Relaxed crystal structures

Cs2BaH4 (I-42d), relaxed in r2SCAN:
{"group": "I-42d", "cell": {"a": 8.68, "c": 8.842}, "sites": [["Ba", "4a", 0, 0, 0], ["Cs", "8d", 0.3891, 0.25, 0.125], ["H", "16e", 0.0664, 0.3176, 0.9823]]}

Cs2SrH4 (I4/mmm), relaxed in r2SCAN:
{"group": "I4/mmm", "cell": {"a": 4.824, "c": 15.791}, "sites": [["Cs", "4e", 0, 0, 0.3521], ["Sr", "2a", 0, 0, 0], ["H", "4c", 0, 0.5, 0], ["H", "4e", 0, 0, 0.1568]]}

Cs3SrH5 (P4/mmm), relaxed in r2SCAN:
{"group": "P4/mmm", "cell": {"a": 4.768, "c": 11.109}, "sites": [["Sr", "1a", 0, 0, 0], ["Cs", "1b", 0, 0, 0.5], ["Cs", "2h", 0.5, 0.5, 0.2132], ["H", "2f", 0, 0.5, 0], ["H", "2g", 0, 0, 0.2231], ["H", "1d", 0.5, 0.5, 0.5]]}
